Relaxed structures from a DFT study of interstitial Mo in Ta2O5 (C2/c)

They can include metastable forms and reference structures, such as a clean host or a free molecule. Learned potentials proposed many of the starting structures, and made any amorphous part.

A periodic cell (MoO50Ta20, charge +4, atomic moments summing to 1.8 μB), relaxed in r2SCAN:
71
Lattice="6.4114 -7.3006 0.0282 -7.7548 -2.4335 5.341 -5.068 -7.3006 -5.3974" pbc="T T T"
Ta -0.82 -13.477 -4.08
O -5.391 -6.791 -4.063
Ta -3.595 -10.9 -4.007
Ta -3.575 -6.301 -3.858
O -1.787 -14.973 -3.369
O -1.744 -10.074 -3.388
O 2.069 -11.842 -2.879
O -4.257 -9.421 -2.899
O -0.763 -12.422 -2.57
O -7.163 -10.036 -2.573
O -0.766 -7.545 -2.556
O -3.262 -11.802 -2.076
O 3.139 -9.347 -1.978
O -3.281 -6.937 -2.004
Ta -7.816 -8.562 -1.473
Ta -4.117 -13.368 -1.431
Ta -1.402 -10.906 -1.438
O -6.069 -7.802 -1.384
Ta -1.386 -6.013 -1.443
O -6.073 -12.777 -1.306
O 0.371 -10.221 -1.317
Ta -4.307 -8.539 -1.271
O 0.365 -5.306 -1.316
Ta 2.154 -10.881 -1.183
Ta 2.118 -6.046 -1.19
O -2.501 -14.27 -0.731
O -8.828 -11.831 -0.749
O -2.441 -9.37 -0.716
O 3.996 -6.912 -0.678
O -2.435 -4.491 -0.714
O -4.963 -10.037 -0.2
O -4.966 -5.161 -0.246
O 1.475 -2.716 -0.212
O -4.977 -14.878 -0.11
O 1.483 -7.574 -0.147
O -7.78 -14.274 0.126
O -1.589 -11.908 0.112
O -7.815 -9.481 0.126
O -1.41 -6.983 0.137
O -1.395 -2.126 0.163
O -10.336 -10.136 0.625
O -3.949 -7.655 0.649
O -3.93 -2.797 0.646
Mo -6.131 -13.487 0.658
O -4.17 -12.572 0.703
O 2.53 -5.186 0.678
Ta -8.525 -10.936 1.227
Ta -2.053 -8.47 1.189
Ta -8.549 -6.101 1.236
Ta -2.019 -3.641 1.209
O -0.327 -9.284 1.295
O -6.798 -6.824 1.268
Ta -5.033 -6.132 1.309
O -6.688 -11.728 1.383
Ta 1.429 -8.589 1.407
O -0.285 -4.383 1.358
Ta -4.853 -10.746 1.5
O -3.107 -5.214 1.92
O -3.099 -10.059 1.978
O -9.579 -7.653 1.965
O -5.615 -4.612 2.438
O -5.708 -9.385 2.502
O 0.748 -7.039 2.459
O -2.089 -7.595 2.818
O -8.544 -5.116 2.782
O -4.613 -6.95 3.313
O -4.612 -2.089 3.325
Ta -2.881 -6.018 3.686
Ta -2.726 -10.901 3.954
O -0.962 -10.213 4.013
Ta -5.618 -3.661 4.005

A periodic cell (MoO50Ta20, charge +2), relaxed in r2SCAN:
71
Lattice="6.4114 -7.3006 0.0282 -7.7548 -2.4335 5.341 -5.068 -7.3006 -5.3974" pbc="T T T"
Ta -0.786 -13.381 -4.111
O -5.43 -6.817 -4.075
Ta -3.687 -10.979 -3.974
Ta -3.673 -6.114 -4.017
O -1.792 -14.945 -3.367
O -1.8 -10.108 -3.384
O 2.17 -11.883 -2.852
O -4.307 -9.463 -2.872
O -0.734 -7.601 -2.602
O -0.773 -12.435 -2.543
O -7.198 -10.021 -2.525
O -3.284 -11.817 -2.033
O 3.097 -9.331 -2.011
O -3.32 -6.959 -2.019
Ta -7.897 -8.479 -1.509
O -6.062 -12.649 -1.386
Ta -1.462 -10.942 -1.416
O 0.311 -10.195 -1.403
O -6.115 -7.799 -1.39
Ta -1.643 -6.05 -1.384
Ta -4.298 -13.373 -1.307
Ta 2.073 -10.873 -1.302
Ta -4.351 -8.525 -1.282
O 0.275 -5.376 -1.302
Ta 2.152 -6.006 -1.231
O -8.832 -11.777 -0.755
O -2.454 -14.235 -0.701
O -2.476 -9.388 -0.709
O 3.942 -6.924 -0.697
O -2.482 -4.461 -0.691
O -4.983 -14.882 -0.207
O -4.99 -10.024 -0.201
O 1.439 -7.562 -0.185
O -4.954 -5.109 -0.225
O 1.468 -2.699 -0.147
O -7.856 -14.306 0.119
O -1.457 -7.045 0.142
O -1.384 -11.856 0.163
O -1.454 -2.096 0.157
O -7.808 -9.311 0.258
O -10.352 -10.085 0.624
O -3.963 -7.633 0.64
O -3.966 -2.762 0.648
O -3.958 -12.516 0.654
O 2.452 -5.206 0.695
Ta -8.602 -11.125 1.144
Ta -2.119 -8.56 1.229
O -6.651 -6.792 1.243
Ta -8.547 -6.025 1.219
Ta -2.122 -3.58 1.241
O -6.773 -11.661 1.263
O -0.344 -9.251 1.319
O -0.373 -4.37 1.298
Ta -4.978 -10.996 1.371
Ta 1.413 -8.511 1.387
Ta -4.835 -6.002 1.359
O -9.543 -7.702 1.915
O -3.162 -10.083 1.974
O -3.098 -5.196 1.964
Mo -7.499 -8.38 2.058
O -5.673 -9.397 2.409
O 0.767 -7.024 2.516
O -5.654 -4.59 2.488
O -2.121 -7.577 2.806
O -8.554 -5.151 2.834
O -4.621 -6.912 3.352
O -4.63 -2.084 3.357
Ta -2.799 -10.902 3.921
Ta -2.745 -6.098 3.918
O -1.023 -10.205 3.995
Ta -5.677 -3.627 4.056

A periodic cell (MoO50Ta20, charge +2, atomic moments summing to 1.8 μB), relaxed in r2SCAN:
71
Lattice="6.4114 -7.3006 0.0282 -7.7548 -2.4335 5.341 -5.068 -7.3006 -5.3974" pbc="T T T"
Ta -0.808 -13.444 -4.085
Ta -3.626 -10.94 -3.972
O -5.406 -6.796 -4.047
Ta -3.605 -6.206 -3.904
O -1.791 -14.965 -3.371
O -1.78 -10.083 -3.371
O 2.055 -11.831 -2.877
O -4.293 -9.452 -2.865
O -7.179 -10.03 -2.573
O -0.771 -12.443 -2.537
O -0.785 -7.549 -2.541
O -3.273 -11.81 -2.037
O 3.115 -9.375 -1.971
O -3.294 -6.948 -2.01
Ta -7.832 -8.544 -1.463
O -6.082 -12.679 -1.411
Ta -1.446 -10.934 -1.428
O -6.073 -7.811 -1.365
Ta -1.427 -6.043 -1.42
Ta -4.176 -13.41 -1.346
O 0.338 -10.228 -1.321
Ta -4.301 -8.522 -1.27
O 0.334 -5.333 -1.312
Ta 2.109 -10.898 -1.176
Ta 2.104 -6.044 -1.202
O -2.437 -14.258 -0.721
O -8.868 -11.82 -0.739
O -2.457 -9.381 -0.698
O 3.971 -6.926 -0.664
O -2.466 -4.513 -0.706
O -4.919 -15.01 -0.231
O -4.966 -10.034 -0.176
O -4.977 -5.172 -0.215
O 1.454 -2.718 -0.164
O 1.461 -7.582 -0.146
O -1.531 -11.901 0.149
O -7.857 -9.468 0.13
O -1.445 -7.011 0.15
O -7.812 -14.274 0.17
O -1.446 -2.157 0.16
Mo -5.981 -13.422 0.581
O -10.378 -10.14 0.645
O -4.036 -12.561 0.72
O -3.959 -7.662 0.668
O 2.49 -5.204 0.7
O -3.964 -2.804 0.659
Ta -8.583 -10.937 1.235
Ta -2.09 -8.514 1.238
Ta -2.079 -3.677 1.242
O -0.345 -9.28 1.318
O -6.762 -6.836 1.313
Ta -8.511 -6.111 1.251
O -0.323 -4.391 1.347
O -6.772 -11.678 1.359
Ta 1.414 -8.55 1.43
Ta -4.991 -6.122 1.367
Ta -4.924 -10.826 1.481
O -3.132 -10.069 2
O -9.577 -7.645 1.962
O -3.145 -5.223 1.955
O -5.689 -9.408 2.525
O 0.728 -7.049 2.476
O -5.649 -4.609 2.476
O -2.111 -7.586 2.832
O -8.536 -5.134 2.806
O -4.634 -6.952 3.345
O -4.626 -2.098 3.342
Ta -2.846 -6.041 3.83
Ta -2.771 -10.925 3.961
O -1.004 -10.232 4.024
Ta -5.646 -3.652 4.043

A periodic cell (MoO50Ta20), relaxed in r2SCAN:
71
Lattice="6.4114 -7.3006 0.0282 -7.7548 -2.4335 5.341 -5.068 -7.3006 -5.3974" pbc="T T T"
Ta -0.802 -13.429 -4.09
Ta -3.624 -10.959 -3.984
O -5.424 -6.824 -4.05
Ta -3.67 -6.074 -3.944
O -1.789 -14.966 -3.376
O -1.803 -10.085 -3.371
O -4.3 -9.467 -2.865
O 2.064 -11.845 -2.8
O -7.168 -10.023 -2.58
O -0.767 -12.45 -2.519
O -0.809 -7.553 -2.531
O -3.26 -11.794 -2.032
O 3.135 -9.375 -1.958
O -3.311 -6.952 -2.011
Ta -7.826 -8.537 -1.471
O -6.027 -12.596 -1.443
Ta -1.45 -10.941 -1.422
O -6.065 -7.813 -1.361
Ta -1.462 -6.069 -1.409
Ta -4.173 -13.393 -1.332
O 0.324 -10.202 -1.321
Ta -4.295 -8.534 -1.271
Ta 2.105 -6.068 -1.271
O 0.316 -5.368 -1.331
Ta 2.094 -10.865 -1.164
O -2.413 -14.258 -0.73
O -8.881 -11.814 -0.748
O -2.449 -9.387 -0.692
O 3.972 -6.928 -0.663
O -2.468 -4.51 -0.699
O -4.962 -15 -0.338
O -4.949 -10.058 -0.183
O 1.469 -7.592 -0.155
O -4.965 -5.145 -0.171
O 1.445 -2.712 -0.162
O -7.876 -9.443 0.123
O -1.449 -2.159 0.139
O -7.83 -14.285 0.223
O -1.483 -11.909 0.152
O -1.463 -7.03 0.157
Mo -5.936 -13.358 0.594
O -10.411 -10.093 0.608
O -3.919 -12.641 0.71
O -3.951 -7.668 0.68
O 2.47 -5.215 0.706
O -3.959 -2.793 0.679
Ta -8.663 -10.907 1.225
Ta -2.086 -3.678 1.238
O -6.898 -11.656 1.315
O -0.351 -9.262 1.332
Ta -2.126 -8.547 1.279
O -6.711 -6.847 1.323
Ta -8.475 -6.135 1.262
O -0.327 -4.39 1.326
Ta -4.994 -11.003 1.417
Ta 1.407 -8.52 1.436
Ta -4.946 -6.11 1.405
O -3.13 -10.094 1.995
O -9.566 -7.647 1.95
O -3.12 -5.216 1.979
O -5.691 -9.481 2.529
O 0.749 -7.014 2.455
O -5.641 -4.602 2.494
O -8.507 -5.149 2.811
O -2.103 -7.578 2.854
O -4.623 -2.09 3.335
O -4.616 -6.959 3.361
Ta -2.786 -10.92 3.934
Ta -2.762 -6.034 3.919
O -1.013 -10.227 4.006
Ta -5.649 -3.629 4.06

A periodic cell (MoO50Ta20, charge +6), relaxed in r2SCAN:
71
Lattice="6.4114 -7.3006 0.0282 -7.7548 -2.4335 5.341 -5.068 -7.3006 -5.3974" pbc="T T T"
Ta -0.848 -13.516 -4.065
O -5.38 -6.744 -4.057
Ta -3.561 -10.878 -4.03
Ta -3.527 -6.435 -3.838
O -1.731 -10.082 -3.39
O -1.792 -14.974 -3.335
O 1.992 -11.766 -2.95
O -4.236 -9.376 -2.944
O -0.776 -12.428 -2.57
O -7.149 -10.033 -2.557
O -0.802 -7.541 -2.579
O -3.268 -11.78 -2.084
O 3.127 -9.356 -1.999
O -3.314 -6.916 -1.985
Ta -7.814 -8.566 -1.461
Ta -4.114 -13.313 -1.42
Ta -1.392 -10.911 -1.435
O -6.07 -7.81 -1.365
Ta -1.382 -5.99 -1.442
O 0.388 -10.227 -1.338
Ta -4.318 -8.584 -1.268
O 0.37 -5.306 -1.328
O -6.081 -12.82 -1.178
Ta 2.119 -6.061 -1.185
Ta 2.179 -10.799 -1.045
O -8.817 -11.843 -0.769
O -2.554 -14.284 -0.717
O -2.437 -9.367 -0.72
O 4.029 -6.89 -0.674
O -2.431 -4.465 -0.713
O -4.965 -5.172 -0.295
O 1.48 -2.745 -0.259
O -4.967 -10.073 -0.217
O 1.502 -7.563 -0.122
O -5.059 -14.851 -0.031
O -1.632 -11.92 0.112
O -7.813 -9.493 0.14
O -1.399 -6.963 0.136
O -7.738 -14.165 0.204
O -1.385 -2.102 0.167
O -10.329 -10.189 0.583
O -3.948 -7.669 0.643
O -4.24 -12.586 0.687
O 2.564 -5.179 0.669
O -3.938 -2.772 0.679
Mo -6.143 -13.544 0.762
Ta -8.517 -10.944 1.213
Ta -2.05 -8.445 1.168
O -6.82 -6.853 1.242
Ta -8.556 -6.113 1.23
Ta -1.953 -3.612 1.219
O -6.664 -11.795 1.31
O -0.336 -9.293 1.276
Ta -5.061 -6.155 1.251
O -0.25 -4.384 1.385
Ta -4.816 -10.724 1.512
Ta 1.381 -8.547 1.462
O -3.064 -5.203 1.89
O -3.086 -10.053 1.98
O -9.651 -7.657 1.962
O -5.594 -4.631 2.374
O -5.729 -9.405 2.501
O 0.705 -7.02 2.489
O -2.07 -7.601 2.829
O -8.56 -5.123 2.775
O -4.597 -6.95 3.3
O -4.614 -2.095 3.319
Ta -2.896 -6.011 3.594
Ta -2.683 -10.883 3.945
O -0.928 -10.223 4.009
Ta -5.59 -3.708 3.955

A periodic cell (MoO50Ta20, charge +1, atomic moments summing to 0.9 μB), relaxed in r2SCAN:
71
Lattice="6.4114 -7.3006 0.0282 -7.7548 -2.4335 5.341 -5.068 -7.3006 -5.3974" pbc="T T T"
Ta -0.79 -13.382 -4.133
O -5.438 -6.823 -4.078
Ta -3.668 -10.964 -3.978
Ta -3.679 -6.114 -4.006
O -1.799 -14.941 -3.388
O -1.797 -10.113 -3.398
O 2.156 -11.879 -2.856
O -4.297 -9.454 -2.868
O -0.778 -12.441 -2.558
O -7.195 -10.006 -2.552
O -0.814 -7.656 -2.522
O -3.286 -11.818 -2.031
O 3.1 -9.334 -2.012
O -3.335 -6.941 -2.008
Ta -7.881 -8.473 -1.524
O -6.065 -12.647 -1.38
Ta -1.46 -10.947 -1.424
O 0.316 -10.205 -1.397
O -6.104 -7.794 -1.389
Ta -1.588 -6.059 -1.389
Ta -4.299 -13.372 -1.298
Ta 2.082 -10.881 -1.298
Ta -4.332 -8.514 -1.279
O 0.285 -5.317 -1.265
Ta 2.119 -5.993 -1.24
O -2.455 -14.237 -0.712
O -8.853 -11.793 -0.743
O -2.471 -9.389 -0.705
O 3.939 -6.928 -0.703
O -2.48 -4.462 -0.697
O -4.985 -14.883 -0.202
O -4.987 -10.02 -0.2
O 1.43 -7.559 -0.187
O -4.951 -5.104 -0.221
O 1.454 -2.69 -0.15
O -7.855 -14.307 0.112
O -1.383 -11.877 0.145
O -1.451 -2.101 0.145
O -7.837 -9.36 0.187
O -1.437 -7.041 0.171
O -10.361 -10.081 0.633
O -3.954 -7.636 0.644
O -3.966 -2.756 0.646
O -3.96 -12.522 0.654
O 2.45 -5.202 0.69
Ta -8.583 -11.075 1.172
Ta -2.108 -8.542 1.234
Ta -8.527 -6.065 1.219
Ta -2.116 -3.595 1.225
O -6.767 -11.659 1.275
O -0.339 -9.259 1.327
O -6.625 -6.769 1.26
O -0.363 -4.359 1.317
Ta -4.968 -10.994 1.372
Ta 1.414 -8.508 1.386
Ta -4.853 -6.013 1.364
O -9.563 -7.727 1.905
O -3.162 -10.077 1.973
Mo -7.541 -8.423 2.045
O -3.09 -5.189 1.975
O -5.694 -9.408 2.41
O 0.764 -7.023 2.521
O -5.63 -4.569 2.491
O -2.121 -7.575 2.816
O -8.556 -5.149 2.819
O -4.617 -6.916 3.346
O -4.628 -2.076 3.351
Ta -2.794 -10.903 3.911
Ta -2.757 -6.079 3.92
O -1.018 -10.207 3.998
Ta -5.661 -3.619 4.061

A periodic cell (MoO50Ta20, charge +3, atomic moments summing to 2.7 μB), relaxed in r2SCAN:
71
Lattice="6.4114 -7.3006 0.0282 -7.7548 -2.4335 5.341 -5.068 -7.3006 -5.3974" pbc="T T T"
Ta -0.798 -13.442 -4.102
O -5.395 -6.797 -4.06
Ta -3.602 -10.913 -4.007
Ta -3.584 -6.259 -3.906
O -1.783 -14.959 -3.387
O -1.761 -10.077 -3.389
O 2.091 -11.863 -2.858
O -4.27 -9.439 -2.889
O -0.76 -12.426 -2.561
O -7.16 -10.033 -2.58
O -0.781 -7.541 -2.559
O -3.263 -11.815 -2.065
O 3.13 -9.361 -1.984
O -3.282 -6.944 -2.021
Ta -7.811 -8.551 -1.489
Ta -4.122 -13.399 -1.42
Ta -1.412 -10.918 -1.439
O -6.062 -7.802 -1.381
Ta -1.404 -6.031 -1.44
O -6.053 -12.744 -1.3
O 0.365 -10.225 -1.327
Ta -4.294 -8.525 -1.281
O 0.352 -5.317 -1.322
Ta 2.143 -10.89 -1.18
Ta 2.112 -6.042 -1.202
O -8.845 -11.813 -0.76
O -2.469 -14.262 -0.742
O -2.442 -9.377 -0.717
O 3.987 -6.92 -0.678
O -2.442 -4.503 -0.71
O -4.959 -14.926 -0.165
O -4.957 -10.031 -0.196
O 1.478 -7.585 -0.166
O -4.96 -5.166 -0.23
O 1.468 -2.715 -0.205
O -7.807 -14.264 0.138
O -1.55 -11.907 0.119
O -7.854 -9.456 0.112
O -1.421 -7.002 0.133
O -1.416 -2.151 0.153
O -10.368 -10.136 0.61
O -3.935 -2.804 0.649
Mo -6.031 -13.406 0.69
O -4.085 -12.563 0.701
O -3.941 -7.658 0.651
O 2.504 -5.195 0.683
Ta -8.562 -10.929 1.217
Ta -2.064 -8.496 1.209
Ta -8.52 -6.109 1.239
Ta -2.038 -3.674 1.224
O -0.321 -9.275 1.299
O -6.764 -6.824 1.285
Ta -4.993 -6.126 1.336
O -6.75 -11.628 1.376
Ta 1.441 -8.576 1.399
O -0.293 -4.394 1.355
Ta -4.887 -10.78 1.481
O -3.108 -10.059 1.986
O -9.567 -7.65 1.952
O -3.11 -5.219 1.95
O 0.749 -7.032 2.444
O -5.628 -4.606 2.44
O -5.675 -9.372 2.503
O -2.085 -7.578 2.81
O -8.535 -5.125 2.785
O -4.611 -6.944 3.335
O -4.615 -2.086 3.315
Ta -2.858 -6.05 3.787
Ta -2.745 -10.913 3.953
O -0.979 -10.223 4.006
Ta -5.626 -3.652 4.003

A periodic cell (MoO50Ta20, charge +5, atomic moments summing to 0.9 μB), relaxed in r2SCAN:
71
Lattice="6.4114 -7.3006 0.0282 -7.7548 -2.4335 5.341 -5.068 -7.3006 -5.3974" pbc="T T T"
Ta -0.842 -13.51 -4.068
O -5.39 -6.757 -4.057
Ta -3.58 -10.889 -4.012
Ta -3.545 -6.363 -3.86
O -1.746 -10.08 -3.381
O -1.79 -14.975 -3.35
O 2.089 -11.797 -2.915
O -4.256 -9.405 -2.918
O -0.764 -12.42 -2.578
O -7.157 -10.035 -2.571
O -0.779 -7.543 -2.559
O -3.269 -11.805 -2.079
O 3.136 -9.341 -1.98
O -3.291 -6.931 -1.994
Ta -7.815 -8.575 -1.461
Ta -4.12 -13.363 -1.428
Ta -1.408 -10.914 -1.436
O -6.074 -7.805 -1.377
Ta -1.386 -6.01 -1.439
O 0.373 -10.237 -1.315
Ta -4.312 -8.549 -1.274
O 0.366 -5.304 -1.313
O -6.074 -12.811 -1.22
Ta 2.117 -6.045 -1.184
Ta 2.166 -10.832 -1.121
O -8.815 -11.837 -0.758
O -2.521 -14.281 -0.726
O -2.445 -9.373 -0.716
O 4.022 -6.885 -0.675
O -2.43 -4.474 -0.714
O -4.965 -5.166 -0.276
O -4.972 -10.041 -0.204
O 1.478 -2.732 -0.232
O -4.986 -14.897 -0.078
O 1.501 -7.567 -0.134
O -1.626 -11.92 0.112
O -7.812 -9.493 0.139
O -1.411 -6.98 0.14
O -7.733 -14.171 0.164
O -1.384 -2.096 0.156
O -10.334 -10.17 0.607
O -3.951 -7.657 0.647
Mo -6.139 -13.545 0.726
O -4.248 -12.585 0.682
O 2.558 -5.178 0.674
O -3.93 -2.782 0.655
Ta -8.51 -10.952 1.233
Ta -2.061 -8.467 1.182
Ta -8.549 -6.116 1.233
Ta -1.975 -3.606 1.192
O -0.336 -9.293 1.282
O -6.808 -6.841 1.256
Ta -5.05 -6.139 1.274
O -6.695 -11.757 1.411
Ta 1.399 -8.576 1.431
O -0.268 -4.385 1.366
Ta -4.875 -10.736 1.5
O -3.076 -5.199 1.888
O -3.112 -10.059 1.973
O -9.599 -7.66 1.964
O -5.594 -4.623 2.412
O -5.719 -9.375 2.502
O 0.72 -7.035 2.463
O -2.082 -7.598 2.824
O -8.556 -5.117 2.771
O -4.594 -6.939 3.312
O -4.613 -2.092 3.319
Ta -2.887 -5.992 3.605
Ta -2.709 -10.879 3.929
O -0.944 -10.22 3.996
Ta -5.603 -3.685 3.989

A periodic cell (MoO120Ta48, charge +4, atomic moments summing to 1.8 μB), relaxed in r2SCAN:
169
Lattice="-12.8228 0 -0.0563 -3.7247 7.3006 -10.7666 -3.7247 -7.3006 -10.7666" pbc="T T T"
O -17.838 -0.385 -20.901
O -7.791 0.507 -20.187
Ta -18.795 0.997 -20.024
O -10.582 -0.382 -19.518
O -13.076 0.266 -19.032
O -16.013 -0.253 -18.757
O -12.09 -2.093 -18.165
O -18.517 0.362 -18.182
Ta -10.239 -1.243 -17.553
Ta -16.589 1.282 -17.639
O -14.838 1.968 -17.551
O -8.475 -0.5 -17.49
Ta -13.053 1.23 -17.464
Ta -6.722 -1.249 -17.372
O -17.684 -2.081 -16.876
O -11.258 0.33 -16.859
O -17.653 2.788 -16.894
O -13.788 -0.262 -16.368
O -7.41 -2.741 -16.314
O -7.337 2.159 -16.304
O -16.621 0.304 -16.058
O -10.243 -2.173 -15.971
O -10.227 2.688 -16.041
O -12.775 -2.774 -15.484
O -6.343 -0.356 -15.469
O -12.734 2.072 -15.508
Ta -17.294 -1.16 -14.985
Ta -10.982 -3.66 -14.88
Ta -10.899 1.198 -14.912
O -15.524 2.899 -14.851
Ta -17.288 3.604 -14.906
O -9.202 -4.415 -14.806
O -15.552 -1.936 -14.827
Ta -13.789 -1.187 -14.79
O -9.128 0.481 -14.81
Ta -13.747 3.616 -14.789
Ta -7.468 -3.703 -14.742
Ta -7.361 1.2 -14.722
O -5.517 -2.778 -14.172
O -11.93 -0.355 -14.158
O -11.917 4.515 -14.189
O -5.504 2.075 -14.141
O -14.487 -4.607 -13.703
O -14.431 0.295 -13.657
O -14.442 5.127 -13.691
O -8.029 -2.179 -13.623
O -8.01 2.704 -13.618
O -17.33 -0.281 -13.368
O -17.313 4.586 -13.351
O -17.324 -5.163 -13.346
O -10.956 -2.712 -13.3
O -10.904 2.164 -13.343
O -7.024 -4.519 -12.781
O -13.454 -2.072 -12.838
O -7.009 0.335 -12.774
O -13.409 2.798 -12.821
O -7.001 5.219 -12.772
Ta -5.286 -3.586 -12.425
Ta -11.579 -6.139 -12.251
Ta -11.555 3.696 -12.262
Ta -14.29 -3.65 -12.197
Ta -11.575 -1.155 -12.227
Ta -5.157 1.237 -12.194
O -16.213 1.948 -12.171
Ta -5.157 6.095 -12.189
O -9.823 -5.375 -12.111
O -16.241 -3.038 -12.065
Ta -8.021 -1.201 -12.054
O -9.804 -0.502 -12.101
Ta -14.425 1.277 -12.093
O -9.786 4.386 -12.143
Ta -14.446 6.056 -12.116
Ta -8.062 -6.107 -12.002
Ta -8.011 3.663 -12.043
O -12.664 -4.528 -11.502
O -6.176 -2.102 -11.47
O -12.594 0.375 -11.494
O -6.178 2.77 -11.451
O -12.594 5.219 -11.495
O -15.096 -0.245 -10.968
O -15.108 4.583 -10.971
O -15.148 -5.123 -10.861
O -8.686 -2.709 -10.939
O -8.69 2.159 -10.931
O -8.688 7.009 -10.908
O -11.751 -2.165 -10.666
O -11.556 2.746 -10.658
O -11.614 -7.04 -10.65
O -5.114 -4.537 -10.589
O -5.129 0.252 -10.621
O -5.18 5.15 -10.608
O -7.641 -5.211 -10.099
O -14.341 -2.823 -10.064
O -7.665 -0.354 -10.083
O -14.088 2.098 -10.123
O -7.682 4.509 -10.086
Mo -3.479 -3.73 -10.034
Ta -12.205 1.285 -9.571
Ta -5.91 -6.194 -9.486
O -10.496 -4.348 -9.453
Ta -12.258 -3.669 -9.523
Ta -5.913 -1.154 -9.498
O -10.471 0.492 -9.452
Ta -5.834 3.632 -9.503
Ta -12.238 6.03 -9.537
Ta -8.696 -3.653 -9.361
O -4.032 -1.962 -9.355
O -4.062 2.928 -9.409
Ta -15.114 3.637 -9.388
O -10.48 5.318 -9.436
Ta -15.015 -0.99 -9.305
Ta -8.71 1.238 -9.34
Ta -8.715 6.014 -9.334
O -13.31 -5.219 -8.798
O -6.838 -2.771 -8.789
O -13.256 -0.319 -8.802
O -6.862 2.086 -8.764
O -13.275 4.522 -8.798
O -9.358 -2.158 -8.274
O -3.014 -4.55 -8.236
O -3.042 0.352 -8.211
O -9.387 2.716 -8.244
O -2.949 5.163 -8.22
O -5.835 -5.133 -7.979
O -12.293 -2.695 -7.974
O -12.258 2.174 -7.962
O -5.836 -0.251 -7.921
O -5.852 4.58 -7.917
O -8.334 -4.518 -7.433
O -14.774 -2.05 -7.407
O -8.349 0.348 -7.407
O -14.779 2.788 -7.421
Ta -6.502 -3.64 -6.837
Ta -12.923 -1.201 -6.799
O -11.142 -0.504 -6.761
Ta -6.545 1.265 -6.804
Ta -12.942 3.663 -6.839
O -4.716 -2.931 -6.737
Ta -9.37 -1.207 -6.69
O -4.759 1.971 -6.692
Ta -9.406 3.669 -6.657
O -11.17 4.384 -6.748
Ta -2.996 1.291 -6.577
Ta -2.943 -3.581 -6.541
O -7.513 -2.092 -6.099
O -13.948 0.35 -6.107
O -7.557 2.789 -6.071
O -10.022 -2.725 -5.594
O -10.05 2.143 -5.566
O -3.626 -0.264 -5.519
O -12.912 -2.172 -5.251
O -12.95 2.704 -5.262
O -6.526 0.274 -5.248
O -2.607 -2.781 -4.692
O -9.023 -0.375 -4.742
O -2.643 2.094 -4.675
Ta -7.154 -1.261 -4.177
Ta -13.58 1.178 -4.172
O -5.391 -1.954 -4.053
O -11.825 0.459 -4.086
Ta -10.035 1.134 -4.025
Ta -3.626 -1.212 -3.934
O -1.792 -0.348 -3.369
O -8.248 2.075 -3.391
O -4.312 0.276 -2.834
O -7.189 -0.293 -2.579
O -9.72 0.34 -2.05
O -12.484 -0.497 -1.396
O -2.443 0.378 -0.68
